Relaxed structures from a DFT study of interstitial C at the coincidence interface of Si-terminated NiSi2(111) with Ta-terminated WC-type TaN(0001)

They can include metastable forms and reference structures, such as a clean host or a free molecule. Learned potentials proposed many of the starting structures, and made any amorphous part.

A periodic cell (CN36Ni35Si70Ta48), relaxed in r2SCAN with the first 45 atoms held:
190
Lattice="9.52 3.2978 0 -7.616 6.5957 0 0 0 26.9676" pbc="T T T"
Si 3.81 4.396 0.139
N -1.902 5.495 21.661
N 4.791 1.666 21.769
N 1.925 2.19 21.811
N -0.964 2.732 21.757
N 6.663 3.867 21.811
N 0.955 4.912 21.769
N -4.764 6.065 21.757
N -7.614 6.595 21.839
N 5.684 6.611 21.769
N 2.842 7.132 21.811
N 0.023 7.69 21.757
N 3.81 4.396 21.869
Ta -2.245 3.911 23.131
Ta -0.358 5.991 23.131
Ta -3.103 6.585 23.131
Ta 6.404 2.234 23.228
Ta 0.64 3.231 23.228
Ta 4.386 7.724 23.228
Ta -1.256 1.156 23.312
Ta -5.983 7.106 23.312
Ta 1.533 8.225 23.312
Ta 3.572 2.708 23.351
Ta 5.392 5.034 23.351
Ta 2.467 5.447 23.351
Si -1.953 3.098 25.421
Si 5.538 3.337 25.393
Si 2.029 3.43 25.393
Si 3.864 6.422 25.393
Si -7.614 6.595 25.382
Si -3.953 6.738 25.421
Si 0.2 6.65 25.421
Ni -1.902 5.495 25.767
Ni 0.037 2.178 26.053
Ni -5.744 5.476 26.053
Ni 0.002 8.833 26.053
Ni 3.757 2.24 26.371
Ni 5.704 5.428 26.371
Ni 1.97 5.52 26.371
Si -3.798 4.416 26.811
Si -0.019 4.393 26.811
Si -1.889 7.677 26.811
Si 1.878 1.098 26.934
Si 7.633 4.372 26.934
Si 1.92 7.719 26.934
Si -1.879 5.504 1.295
Si 0.024 2.203 1.435
Si -5.686 5.508 1.437
Si 0.032 8.802 1.436
Si 3.834 2.23 1.625
Si 1.953 5.504 1.629
Si 5.729 5.491 1.625
Ni -0.016 4.385 2.231
Ni -3.767 4.456 2.237
Ni -1.831 7.676 2.232
Ni 1.905 1.094 2.291
Ni 7.683 4.385 2.298
Ni 1.936 7.748 2.301
Ni 3.842 4.411 2.452
Si -3.76 6.63 3.043
Si 0.049 6.584 3.041
Si 0.045 0.017 3.107
Si -1.887 3.306 3.05
Si 1.91 3.302 3.066
Si 5.77 3.289 3.065
Si 3.855 6.641 3.071
Si 1.965 1.122 4.614
Si 0.031 4.398 4.582
Si 7.699 4.409 4.623
Si -3.736 4.455 4.59
Si -1.806 7.697 4.582
Si 1.971 7.738 4.624
Si 3.875 4.429 4.702
Ni 0.09 0.036 5.443
Ni -1.871 3.303 5.393
Ni 1.951 3.326 5.383
Ni 5.792 3.304 5.381
Ni 0.098 6.579 5.374
Ni -3.721 6.664 5.378
Ni 3.884 6.653 5.39
Si 0.077 8.793 6.116
Si 0.064 2.249 6.179
Si 3.873 2.249 6.191
Si -5.6 5.54 6.175
Si -1.832 5.518 6.159
Si 2 5.517 6.196
Si 5.765 5.511 6.194
Si 0.127 0.049 7.741
Si -1.82 3.343 7.746
Si 5.807 3.317 7.715
Si 1.99 3.365 7.725
Si 0.101 6.593 7.723
Si 3.931 6.643 7.729
Si -3.677 6.652 7.731
Ni -1.805 5.529 8.442
Ni 0.099 8.812 8.377
Ni 0.123 2.282 8.488
Ni 3.902 2.285 8.52
Ni -5.554 5.529 8.477
Ni 2.038 5.525 8.533
Ni 5.78 5.513 8.53
Si 2.017 1.132 9.235
Si 7.738 4.427 9.154
Si 2.004 7.753 9.169
Si -1.782 7.697 9.294
Si -3.618 4.429 9.413
Si 0.049 4.508 9.41
Si 3.912 4.463 9.41
Si 0.128 8.845 10.671
Si 0.184 2.259 10.793
Si 3.967 2.344 10.845
Si -5.545 5.462 10.779
Si 2.039 5.539 10.897
Si 5.835 5.518 10.9
Ni 7.809 4.395 11.377
Ni 2.043 7.792 11.402
Ni 2.026 1.09 11.522
Ni -1.741 7.872 11.581
Ni 0.199 4.451 11.742
Ni -3.691 4.332 11.811
Si -3.609 6.624 11.846
Ni 3.939 4.448 11.864
Si -7.569 6.6 12.342
Si -1.59 3.044 12.376
Si 2.018 3.288 12.415
Si 5.991 3.443 12.43
Si 3.791 6.675 12.428
Si 0.253 7.003 12.404
Si -1.679 5.497 12.499
C -4.591 7.301 13.246
Ta 8.157 4.404 14.411
Ta 1.48 0.632 14.547
Ta 3.502 2.764 14.539
Ta 1.608 8.201 14.455
Ta 0.571 3.327 14.566
Ta -2.305 3.87 14.613
Ta -5.054 4.421 14.609
Ta 5.322 4.953 14.557
Ta 2.562 5.448 14.552
Ta -0.272 5.994 14.639
Ta -3.136 6.649 14.568
Ta -1.249 8.735 14.571
N 1.888 2.219 16.004
N -0.999 2.728 16.006
N 6.632 3.836 15.977
N 3.801 4.394 16.031
N -4.773 6.078 16.032
N 2.861 7.124 15.997
N 0.024 7.675 16.025
N -2.864 8.239 16.03
N 1.861 9.866 15.973
N 0.971 4.921 16.057
N -1.91 5.494 16.064
N 5.676 6.586 16.056
Ta 1.567 0.55 17.448
Ta 8.232 4.384 17.424
Ta 1.581 8.239 17.436
Ta 3.481 2.745 17.46
Ta 0.622 3.285 17.457
Ta -2.235 3.837 17.463
Ta 5.385 4.936 17.466
Ta 2.537 5.489 17.468
Ta -0.317 6.037 17.469
Ta -3.183 6.596 17.458
Ta 4.43 7.699 17.464
Ta -1.272 8.79 17.451
N 4.756 1.659 18.898
N 1.903 2.193 18.907
N -0.959 2.729 18.891
N 9.509 3.294 18.896
N 6.661 3.848 18.902
N 3.803 4.391 18.919
N 0.958 4.933 18.905
N -1.91 5.492 18.884
N -4.777 6.049 18.895
N 5.694 6.586 18.904
N 2.845 7.14 18.908
N 0.005 7.7 18.894
Ta 6.354 2.208 20.347
Ta 0.638 3.282 20.349
Ta -2.231 3.836 20.315
Ta -0.307 6.042 20.316
Ta -3.179 6.605 20.315
Ta 1.581 0.551 20.364
Ta 3.494 2.751 20.381
Ta 8.246 4.39 20.36
Ta 5.385 4.945 20.382
Ta 2.54 5.487 20.383
Ta 4.426 7.694 20.351
Ta 1.589 8.243 20.363

A periodic cell (CN36Ni35Si70Ta48), relaxed in r2SCAN with the first 45 atoms held:
190
Lattice="9.52 3.2978 0 -7.616 6.5957 0 0 0 26.9676" pbc="T T T"
Si 3.81 4.396 0.139
N -1.902 5.495 21.661
N 4.791 1.666 21.769
N 1.925 2.19 21.811
N -0.964 2.732 21.757
N 6.663 3.867 21.811
N 0.955 4.912 21.769
N -4.764 6.065 21.757
N -7.614 6.595 21.839
N 5.684 6.611 21.769
N 2.842 7.132 21.811
N 0.023 7.69 21.757
N 3.81 4.396 21.869
Ta -2.245 3.911 23.131
Ta -0.358 5.991 23.131
Ta -3.103 6.585 23.131
Ta 6.404 2.234 23.228
Ta 0.64 3.231 23.228
Ta 4.386 7.724 23.228
Ta -1.256 1.156 23.312
Ta -5.983 7.106 23.312
Ta 1.533 8.225 23.312
Ta 3.572 2.708 23.351
Ta 5.392 5.034 23.351
Ta 2.467 5.447 23.351
Si -1.953 3.098 25.421
Si 5.538 3.337 25.393
Si 2.029 3.43 25.393
Si 3.864 6.422 25.393
Si -7.614 6.595 25.382
Si -3.953 6.738 25.421
Si 0.2 6.65 25.421
Ni -1.902 5.495 25.767
Ni 0.037 2.178 26.053
Ni -5.744 5.476 26.053
Ni 0.002 8.833 26.053
Ni 3.757 2.24 26.371
Ni 5.704 5.428 26.371
Ni 1.97 5.52 26.371
Si -3.798 4.416 26.811
Si -0.019 4.393 26.811
Si -1.889 7.677 26.811
Si 1.878 1.098 26.934
Si 7.633 4.372 26.934
Si 1.92 7.719 26.934
Si -1.925 5.485 1.298
Si -0.023 2.186 1.433
Si -5.734 5.491 1.435
Si -0.011 8.78 1.434
Si 3.784 2.204 1.626
Si 1.903 5.47 1.623
Si 5.676 5.468 1.626
Ni -3.835 4.433 2.237
Ni -0.072 4.362 2.238
Ni -1.878 7.652 2.236
Ni 1.842 1.074 2.291
Ni 7.629 4.362 2.294
Ni 1.885 7.706 2.283
Ni 3.788 4.381 2.452
Si -1.962 3.281 3.038
Si -3.824 6.605 3.029
Si -0.007 6.557 3.048
Si 1.851 3.28 3.07
Si 5.71 3.259 3.067
Si 3.784 6.603 3.081
Si 1.879 9.862 3.081
Si 1.837 1.071 4.61
Si -0.082 4.35 4.588
Si -3.866 4.41 4.587
Si 7.582 4.355 4.613
Si -1.913 7.649 4.583
Si 1.861 7.654 4.607
Si 3.765 4.367 4.704
Ni 5.685 3.249 5.385
Ni -2.014 3.258 5.373
Ni 1.837 3.278 5.391
Ni -0.014 6.524 5.39
Ni -3.852 6.628 5.351
Ni 3.759 6.573 5.413
Ni 1.856 9.824 5.396
Si -0.075 2.159 6.068
Si -5.726 5.472 6.143
Si -1.971 5.473 6.127
Si -0.057 8.724 6.15
Si 3.758 2.2 6.197
Si 5.635 5.443 6.215
Si 1.865 5.451 6.251
Si 5.634 3.246 7.732
Si -2.014 3.265 7.719
Si 1.821 3.271 7.74
Si -3.856 6.595 7.699
Si 1.836 9.796 7.69
Si -0.077 6.522 7.752
Si 3.746 6.538 7.765
Ni -0.084 2.113 8.302
Ni -5.726 5.437 8.431
Ni -2.009 5.479 8.392
Ni -0.112 8.714 8.437
Ni 3.745 2.215 8.535
Ni 1.826 5.415 8.634
Ni 5.606 5.435 8.563
Si 1.847 1.045 9.139
Si -0.198 4.334 9.22
Si 7.563 4.339 9.162
Si 1.835 7.683 9.184
Si -3.776 4.377 9.409
Si -1.997 7.573 9.421
Si 3.734 4.361 9.489
Si -0.005 1.957 10.584
Si -5.663 5.437 10.737
Si -0.084 8.752 10.727
Si 3.776 2.21 10.908
Si 5.664 5.452 10.925
C -0.371 3.746 10.959
Si 1.907 5.524 11.016
Ni 1.841 1.041 11.39
Ni 7.63 4.295 11.403
Ni 1.917 7.811 11.4
Ni -3.808 4.303 11.81
Ni -1.984 7.782 11.79
Ni 3.777 4.375 11.949
Si -1.743 3.126 12.115
Si 9.5 3.311 12.352
Si -4.204 6.533 12.424
Si 3.668 6.676 12.413
Si 1.955 3.028 12.522
Si 5.827 3.393 12.456
Ni 0.356 4.701 12.471
Si -1.94 5.618 12.548
Si 0.153 7.051 12.479
Ta 1.622 0.606 14.443
Ta 8.192 4.408 14.407
Ta 2.539 5.456 14.506
Ta 1.633 8.237 14.46
Ta 3.56 2.776 14.584
Ta -2.238 3.86 14.552
Ta -5.016 4.435 14.574
Ta 5.358 4.975 14.55
Ta -1.245 8.746 14.598
Ta 0.613 3.274 14.65
Ta -0.306 6.009 14.682
Ta -3.131 6.662 14.659
N 0.012 0.01 15.922
N 1.937 2.214 16.013
N -0.977 2.734 16.016
N -3.808 3.303 16.034
N 6.66 3.851 15.977
N 3.818 4.406 16.024
N -4.755 6.085 16.024
N 2.885 7.136 15.971
N 0.047 7.695 16.036
N 4.787 1.679 16.081
N 0.975 4.929 16.054
N -1.898 5.493 16.076
Ta 1.591 0.557 17.432
Ta -1.262 1.096 17.421
Ta 1.609 8.253 17.428
Ta 6.369 2.208 17.467
Ta 3.502 2.757 17.477
Ta 0.644 3.291 17.472
Ta -2.22 3.843 17.457
Ta -5.073 4.406 17.451
Ta 5.403 4.951 17.457
Ta 2.554 5.502 17.457
Ta -0.297 6.049 17.482
Ta -3.166 6.605 17.48
N 0.007 0.003 18.89
N 4.771 1.667 18.911
N 1.915 2.195 18.911
N -0.948 2.734 18.893
N 6.676 3.858 18.902
N 3.816 4.403 18.92
N 0.975 4.941 18.907
N -1.897 5.494 18.89
N -4.767 6.054 18.895
N 5.707 6.593 18.898
N 2.859 7.147 18.901
N 0.023 7.708 18.899
Ta -2.224 3.838 20.315
Ta -0.3 6.045 20.32
Ta -3.172 6.608 20.32
Ta 4.433 7.697 20.348
Ta 1.588 0.554 20.362
Ta -1.266 1.095 20.359
Ta 6.362 2.212 20.352
Ta 3.501 2.756 20.385
Ta 0.645 3.284 20.353
Ta 5.393 4.95 20.38
Ta 2.547 5.491 20.381
Ta 1.598 8.247 20.361

A periodic cell (CN36Ni35Si70Ta48), relaxed in r2SCAN with the first 45 atoms held:
190
Lattice="9.52 3.2978 0 -7.616 6.5957 0 0 0 26.9676" pbc="T T T"
Si 3.81 4.396 0.139
N -1.902 5.495 21.661
N 4.791 1.666 21.769
N 1.925 2.19 21.811
N -0.964 2.732 21.757
N 6.663 3.867 21.811
N 0.955 4.912 21.769
N -4.764 6.065 21.757
N -7.614 6.595 21.839
N 5.684 6.611 21.769
N 2.842 7.132 21.811
N 0.023 7.69 21.757
N 3.81 4.396 21.869
Ta -2.245 3.911 23.131
Ta -0.358 5.991 23.131
Ta -3.103 6.585 23.131
Ta 6.404 2.234 23.228
Ta 0.64 3.231 23.228
Ta 4.386 7.724 23.228
Ta -1.256 1.156 23.312
Ta -5.983 7.106 23.312
Ta 1.533 8.225 23.312
Ta 3.572 2.708 23.351
Ta 5.392 5.034 23.351
Ta 2.467 5.447 23.351
Si -1.953 3.098 25.421
Si 5.538 3.337 25.393
Si 2.029 3.43 25.393
Si 3.864 6.422 25.393
Si -7.614 6.595 25.382
Si -3.953 6.738 25.421
Si 0.2 6.65 25.421
Ni -1.902 5.495 25.767
Ni 0.037 2.178 26.053
Ni -5.744 5.476 26.053
Ni 0.002 8.833 26.053
Ni 3.757 2.24 26.371
Ni 5.704 5.428 26.371
Ni 1.97 5.52 26.371
Si -3.798 4.416 26.811
Si -0.019 4.393 26.811
Si -1.889 7.677 26.811
Si 1.878 1.098 26.934
Si 7.633 4.372 26.934
Si 1.92 7.719 26.934
Si -1.881 5.518 1.298
Si 0.025 2.217 1.436
Si -5.69 5.522 1.437
Si 0.032 8.816 1.438
Si 3.835 2.242 1.627
Si 1.953 5.518 1.628
Si 5.729 5.505 1.623
Ni -0.018 4.403 2.227
Ni -3.773 4.472 2.229
Ni -1.831 7.695 2.241
Ni 1.907 1.108 2.297
Ni 7.683 4.404 2.296
Ni 1.935 7.762 2.303
Ni 3.844 4.426 2.448
Si -1.892 3.329 3.043
Si -3.758 6.644 3.043
Si 0.048 6.601 3.047
Si 0.042 0.035 3.106
Si 1.909 3.323 3.058
Si 5.772 3.311 3.07
Si 3.853 6.654 3.068
Si 1.969 1.152 4.622
Si 0.026 4.431 4.578
Si 7.695 4.444 4.623
Si -3.749 4.483 4.583
Si -1.807 7.732 4.595
Si 1.966 7.766 4.629
Si 3.875 4.45 4.7
Ni 0.084 0.07 5.437
Ni -1.886 3.349 5.374
Ni 5.795 3.343 5.389
Ni 1.946 3.36 5.367
Ni 0.095 6.61 5.38
Ni -3.716 6.687 5.378
Ni 3.877 6.668 5.383
Si -5.604 5.561 6.149
Si 0.072 8.825 6.128
Si 0.052 2.294 6.152
Si 3.871 2.283 6.183
Si 1.993 5.544 6.208
Si 5.763 5.548 6.206
Si -1.832 5.554 6.179
Si 0.122 0.099 7.735
Si -1.841 3.401 7.728
Si 2.002 3.4 7.727
Si 0.088 6.645 7.74
Si 3.916 6.652 7.73
Si 5.786 3.353 7.752
Si -3.674 6.697 7.75
Ni 0.097 2.349 8.433
Ni -5.564 5.544 8.42
Ni 0.09 8.859 8.386
Ni 3.893 2.312 8.481
Ni -1.801 5.579 8.468
Ni 2.029 5.556 8.543
Ni 5.77 5.572 8.538
Si 7.735 4.48 9.13
Si 2.012 1.171 9.184
Si 1.995 7.787 9.153
Si -3.62 4.507 9.424
Si 0.053 4.564 9.441
Si -1.843 7.756 9.393
Si 3.913 4.429 9.461
Si 0.162 2.383 10.735
Si -5.596 5.536 10.689
Si 0.154 8.936 10.672
Si 2.056 5.572 10.897
Si 5.829 5.612 10.888
Ni 7.852 4.512 11.347
Ni 1.909 1.135 11.411
Si 3.931 2.236 11.444
Ni 2.033 7.835 11.382
Ni -1.641 8.011 11.663
Ni -3.729 4.448 11.808
Ni 0.225 4.559 11.85
Ni 3.945 4.503 11.913
Si 0.069 0.053 12.339
Si -1.547 3.142 12.375
Si 1.976 3.271 12.409
Si 6.105 3.621 12.394
Si -1.804 5.649 12.383
Si 3.771 6.734 12.414
Si 0.272 6.996 12.399
Si -4.362 6.499 12.588
C -3.016 8.014 13.125
Ta 8.163 4.399 14.411
Ta 1.606 8.202 14.444
Ta 1.528 0.575 14.527
Ta 3.479 2.744 14.532
Ta 2.541 5.457 14.522
Ta -1.302 8.69 14.499
Ta 0.593 3.301 14.572
Ta -2.298 3.848 14.62
Ta -5.048 4.434 14.611
Ta 5.336 4.959 14.555
Ta -0.29 5.96 14.621
Ta -3.149 6.571 14.703
N 1.876 9.881 15.937
N 4.757 1.651 16.037
N 1.893 2.205 16.01
N -0.996 2.719 16.004
N 6.631 3.82 15.954
N 3.796 4.389 16.015
N 0.964 4.914 16.048
N 2.855 7.122 15.985
N 0.015 7.667 15.992
N -1.901 5.479 16.091
N -4.787 6.068 16.064
N 5.682 6.576 16.058
Ta 1.567 0.549 17.449
Ta 8.235 4.378 17.417
Ta 1.58 8.237 17.424
Ta -1.268 8.788 17.438
Ta 3.48 2.746 17.463
Ta 0.624 3.281 17.457
Ta -2.235 3.828 17.471
Ta 5.383 4.93 17.457
Ta 2.535 5.486 17.457
Ta -0.313 6.036 17.465
Ta -3.183 6.593 17.493
Ta 4.426 7.691 17.47
N 4.76 1.661 18.901
N 1.901 2.19 18.908
N -0.958 2.724 18.891
N 6.661 3.843 18.896
N 3.802 4.391 18.917
N 0.96 4.931 18.901
N -1.905 5.487 18.893
N -4.783 6.046 18.906
N 5.694 6.58 18.905
N 2.842 7.137 18.903
N 0.006 7.698 18.888
N 1.893 9.887 18.893
Ta 6.355 2.207 20.344
Ta 0.638 3.28 20.349
Ta -2.231 3.833 20.318
Ta -0.306 6.04 20.316
Ta -3.179 6.604 20.321
Ta 1.579 0.55 20.366
Ta 3.494 2.751 20.381
Ta 8.246 4.388 20.357
Ta 5.385 4.943 20.38
Ta 2.54 5.485 20.38
Ta 4.425 7.692 20.353
Ta 1.589 8.242 20.359

A periodic cell (N36Ni35Si70Ta48), relaxed in r2SCAN with the first 45 atoms held:
189
Lattice="9.52 3.2978 0 -7.616 6.5957 0 0 0 26.9676" pbc="T T T"
Si 3.81 4.396 0.139
N -1.902 5.495 21.661
N 4.791 1.666 21.769
N 1.925 2.19 21.811
N -0.964 2.732 21.757
N 6.663 3.867 21.811
N 0.955 4.912 21.769
N -4.764 6.065 21.757
N -7.614 6.595 21.839
N 5.684 6.611 21.769
N 2.842 7.132 21.811
N 0.023 7.69 21.757
N 3.81 4.396 21.869
Ta -2.245 3.911 23.131
Ta -0.358 5.991 23.131
Ta -3.103 6.585 23.131
Ta 6.404 2.234 23.228
Ta 0.64 3.231 23.228
Ta 4.386 7.724 23.228
Ta -1.256 1.156 23.312
Ta -5.983 7.106 23.312
Ta 1.533 8.225 23.312
Ta 3.572 2.708 23.351
Ta 5.392 5.034 23.351
Ta 2.467 5.447 23.351
Si -1.953 3.098 25.421
Si 5.538 3.337 25.393
Si 2.029 3.43 25.393
Si 3.864 6.422 25.393
Si -7.614 6.595 25.382
Si -3.953 6.738 25.421
Si 0.2 6.65 25.421
Ni -1.902 5.495 25.767
Ni 0.037 2.178 26.053
Ni -5.744 5.476 26.053
Ni 0.002 8.833 26.053
Ni 3.757 2.24 26.371
Ni 5.704 5.428 26.371
Ni 1.97 5.52 26.371
Si -3.798 4.416 26.811
Si -0.019 4.393 26.811
Si -1.889 7.677 26.811
Si 1.878 1.098 26.934
Si 7.633 4.372 26.934
Si 1.92 7.719 26.934
Si -1.901 5.496 1.299
Si 0.001 2.193 1.439
Si -5.713 5.5 1.439
Si 0.008 8.794 1.439
Si 3.805 2.215 1.63
Si 1.926 5.492 1.631
Si 5.702 5.481 1.63
Ni -3.8 4.448 2.236
Ni -0.044 4.374 2.239
Ni -1.858 7.665 2.238
Ni 1.872 1.077 2.306
Ni 7.656 4.377 2.304
Ni 1.906 7.735 2.306
Ni 3.812 4.396 2.454
Si -1.926 3.298 3.055
Si 1.879 3.289 3.076
Si 5.739 3.275 3.074
Si -7.612 6.595 3.126
Si -3.79 6.617 3.055
Si 0.016 6.572 3.056
Si 3.82 6.625 3.074
Si 1.898 1.091 4.636
Si -3.805 4.438 4.592
Si -0.029 4.374 4.594
Si 7.634 4.391 4.635
Si -1.861 7.676 4.593
Si 1.908 7.709 4.636
Si 3.814 4.396 4.706
Ni -1.951 3.294 5.394
Ni 1.889 3.294 5.394
Ni 5.732 3.28 5.393
Ni -3.779 6.642 5.393
Ni 0.035 6.552 5.395
Ni 3.822 6.615 5.393
Ni -7.611 6.595 5.474
Si -0.02 2.23 6.17
Si 3.812 2.224 6.217
Si -5.666 5.504 6.169
Si -1.898 5.496 6.196
Si 1.934 5.485 6.216
Si 5.696 5.481 6.216
Si -0.008 8.755 6.172
Si 1.903 3.318 7.741
Si 5.704 3.28 7.741
Si 3.837 6.591 7.74
Si -1.935 3.319 7.752
Si -7.611 6.595 7.772
Si -3.763 6.616 7.752
Si 0.006 6.551 7.752
Ni -0.004 2.263 8.456
Ni -5.644 5.473 8.455
Ni -1.897 5.496 8.493
Ni -0.045 8.751 8.459
Ni 3.817 2.241 8.554
Ni 1.948 5.472 8.554
Ni 5.679 5.475 8.554
Si 1.899 1.088 9.176
Si 7.637 4.393 9.178
Si 1.907 7.709 9.176
Si -3.714 4.401 9.455
Si 3.814 4.396 9.462
Si -0.042 4.471 9.456
Si -1.939 7.615 9.46
Si 0.022 2.252 10.759
Si -5.67 5.452 10.759
Si -0.052 8.781 10.761
Si 3.805 2.218 10.922
Si 1.931 5.49 10.921
Si 5.701 5.477 10.922
Ni 1.834 1.066 11.396
Ni 7.684 4.348 11.398
Ni 1.918 7.772 11.397
Ni -3.832 4.29 11.83
Ni 0.11 4.423 11.833
Ni -1.977 7.77 11.838
Ni 3.811 4.396 11.909
Si -7.612 6.594 12.342
Si -1.692 3.001 12.388
Si 1.934 3.118 12.44
Si 5.854 3.409 12.441
Si -4.166 6.561 12.388
Si 3.647 6.66 12.439
Si 0.156 6.922 12.387
Si -1.9 5.494 12.473
Ta 1.613 0.603 14.429
Ta 8.197 4.389 14.429
Ta 1.623 8.2 14.43
Ta 3.535 2.779 14.547
Ta 5.351 4.969 14.547
Ta 2.546 5.447 14.545
Ta 0.581 3.311 14.583
Ta -2.29 3.863 14.626
Ta -5.036 4.441 14.581
Ta -0.293 5.977 14.626
Ta -3.12 6.651 14.625
Ta -1.249 8.741 14.584
N 0.004 0 15.909
N 1.912 2.221 15.979
N -0.982 2.728 16.015
N 6.646 3.842 15.978
N 3.811 4.398 16.023
N -4.758 6.086 16.015
N 2.876 7.131 15.978
N 0.037 7.677 16.015
N 4.774 1.672 16.056
N 0.969 4.927 16.055
N -1.9 5.497 16.075
N 5.691 6.594 16.056
Ta 1.583 0.557 17.418
Ta 8.251 4.388 17.418
Ta 1.599 8.247 17.419
Ta 3.492 2.752 17.461
Ta 0.634 3.288 17.455
Ta -2.225 3.841 17.468
Ta -5.082 4.406 17.454
Ta 5.395 4.944 17.46
Ta 2.545 5.496 17.46
Ta -0.305 6.044 17.468
Ta -3.173 6.605 17.468
Ta -1.256 8.797 17.455
N 0.002 0 18.884
N 4.764 1.664 18.902
N 1.909 2.193 18.9
N -0.949 2.731 18.891
N 6.67 3.853 18.9
N 3.81 4.397 18.918
N 0.967 4.937 18.902
N -1.901 5.496 18.888
N -4.772 6.054 18.891
N 5.7 6.59 18.902
N 2.852 7.146 18.9
N 0.017 7.704 18.891
Ta 6.359 2.21 20.348
Ta 0.643 3.283 20.348
Ta -2.227 3.837 20.316
Ta -0.302 6.044 20.316
Ta -3.175 6.607 20.316
Ta 4.43 7.697 20.348
Ta 1.585 0.553 20.357
Ta 3.498 2.754 20.38
Ta 8.252 4.391 20.357
Ta 5.389 4.947 20.38
Ta 2.544 5.489 20.38
Ta 1.594 8.246 20.357
